Relaxed point defects in Nb2SiNi3 (P4332)

Each is one defect in a periodic cell, named by the atoms that it adds and removes. Nearby atoms may have rearranged, and its site needn't be the most stable one. Unless it was free, the lattice is the bulk crystal's, which may come from another functional.

One Nb vacancy (Nb15Ni24Si8, net moment 17.6 μB), relaxed in r2SCAN:
47
Lattice="-6.7673 -6.7673 0 0 6.7673 6.7673 -6.7673 0 -6.7673" pbc="T T T"
Nb -10.194 -3.345 -6.655
Nb -8.389 -1.539 -5.256
Nb -11.896 -5.129 -5.129
Ni -7.569 0.845 -4.288
Ni -9.255 -4.162 -4.227
Ni -10.994 -2.488 -4.162
Si -5.897 -0.868 -4.199
Nb -10.112 -6.655 -3.427
Nb -6.779 -3.428 -3.352
Nb -13.422 -3.427 -3.345
Ni -7.625 -0.898 -2.597
Ni -10.929 -4.227 -2.488
Si -9.313 -2.546 -2.546
Ni -5.876 0.797 -2.537
Nb -8.412 1.657 -1.757
Nb -8.306 -5.256 -1.622
Nb -5.111 -1.757 -1.645
Nb -12.023 -1.622 -1.539
Ni -7.665 -2.597 -0.858
Ni -9.364 -0.858 -0.898
Ni -2.604 -0.856 -0.919
Si -10.966 0.871 -0.868
Ni -7.687 4.164 -0.856
Ni -5.922 -4.288 -0.801
Si -4.239 0.842 -0.841
Ni -5.922 2.496 -0.797
Nb -6.815 -0.047 -0.047
Nb -3.428 3.415 -0.012
Ni -11.055 -0.801 0.845
Ni -4.271 -0.797 0.845
Ni -9.305 0.892 0.797
Ni -2.541 0.908 0.798
Si -7.608 2.528 0.842
Si -7.636 -4.199 0.871
Ni -5.97 -2.537 0.892
Ni -5.97 4.226 0.908
Nb -8.525 -1.645 1.657
Nb -5.024 1.743 1.743
Si -5.926 -0.841 2.528
Ni -7.564 0.845 2.496
Ni -2.49 2.58 2.548
Ni -4.219 4.277 2.58
Nb -3.352 -0.012 3.34
Ni -7.623 -0.919 4.164
Ni -5.859 0.798 4.226
Si -2.544 4.223 4.223
Ni -4.187 2.548 4.277

One Ni vacancy (Nb16Ni23Si8, net moment 21.9 μB), relaxed in r2SCAN:
47
Lattice="-6.7673 -6.7673 0 0 6.7673 6.7673 -6.7673 0 -6.7673" pbc="T T T"
Nb -8.497 -1.66 -5.12
Nb -11.801 -5.038 -5.028
Ni -7.559 0.85 -4.266
Ni -9.257 -4.182 -4.228
Ni -11.003 -2.497 -4.174
Si -5.921 -0.845 -4.23
Nb -6.729 3.353 -3.363
Ni -7.607 -0.896 -2.587
Si -9.307 -2.537 -2.541
Ni -5.904 0.833 -2.489
Ni -10.975 -4.214 -2.445
Nb -8.411 -5.119 -1.735
Nb -11.881 -1.712 -1.662
Nb -5.113 -1.73 -1.655
Nb -8.428 1.658 -1.736
Ni -9.356 -0.844 -0.896
Ni -2.586 -0.847 -0.894
Ni -7.635 4.137 -0.862
Ni -5.921 -4.276 -0.8
Ni -7.663 -2.583 -0.844
Si -10.998 0.849 -0.84
Si -4.245 0.86 -0.845
Nb -3.432 -3.341 0.043
Nb -6.814 -0.042 -0.046
Nb -3.415 3.428 0.033
Si -7.612 -4.236 0.842
Ni -11.051 -0.81 0.842
Ni -4.275 -0.799 0.85
Ni -9.309 0.89 0.803
Ni -2.534 0.889 0.802
Si -7.598 2.536 0.831
Ni -5.972 -2.537 0.895
Ni -5.939 4.18 0.859
Nb -8.501 -1.653 1.644
Nb -5.029 1.737 1.733
Si -5.921 -0.844 2.536
Ni -7.568 0.842 2.491
Ni -2.487 2.587 2.536
Ni -4.236 4.278 2.588
Nb -3.342 0.047 3.345
Nb -10.113 0.045 3.352
Nb -6.73 3.347 3.422
Ni -7.607 -0.901 4.189
Ni -5.871 0.797 4.229
Si -2.536 4.233 4.229
Ni -4.179 2.536 4.275
Nb -0.042 6.72 6.73

One Si vacancy (Nb16Ni24Si7, net moment 22.2 μB), relaxed in r2SCAN:
47
Lattice="-6.7673 -6.7673 0 0 6.7673 6.7673 -6.7673 0 -6.7673" pbc="T T T"
Nb -8.492 -1.656 -5.101
Nb -11.813 -5.046 -5.046
Ni -7.565 0.834 -4.271
Ni -9.265 -4.147 -4.208
Si -5.917 -0.847 -4.232
Ni -10.975 -2.498 -4.147
Nb -6.732 3.345 -3.337
Ni -7.635 -0.928 -2.578
Ni -10.914 -4.208 -2.498
Ni -5.869 0.794 -2.538
Nb -8.424 -5.101 -1.725
Nb -11.869 -1.725 -1.656
Nb -5.111 -1.738 -1.653
Nb -8.421 1.657 -1.738
Ni -7.696 -2.578 -0.867
Ni -9.345 -0.867 -0.928
Ni -2.588 -0.848 -0.89
Ni -5.933 -4.271 -0.798
Si -4.229 0.841 -0.844
Si -10.999 0.85 -0.847
Ni -5.91 2.49 -0.805
Ni -7.657 4.18 -0.848
Nb -3.422 -3.337 0.035
Nb -6.797 -0.029 -0.029
Nb -3.419 3.417 0.026
Ni -11.038 -0.798 0.834
Ni -9.305 0.898 0.794
Ni -2.538 0.889 0.803
Si -7.611 2.539 0.841
Si -7.614 -4.232 0.85
Ni -5.973 -2.538 0.898
Ni -4.278 -0.805 0.858
Ni -5.964 4.23 0.889
Nb -8.505 -1.653 1.657
Nb -5.023 1.744 1.744
Si -5.926 -0.844 2.539
Ni -7.572 0.858 2.49
Ni -2.488 2.581 2.54
Ni -4.227 4.28 2.581
Nb -10.105 0.035 3.345
Nb -3.35 0.026 3.348
Nb -6.742 3.348 3.417
Ni -7.616 -0.89 4.18
Ni -5.879 0.803 4.23
Si -2.538 4.23 4.23
Ni -4.186 2.54 4.28
Nb -0.052 6.715 6.715
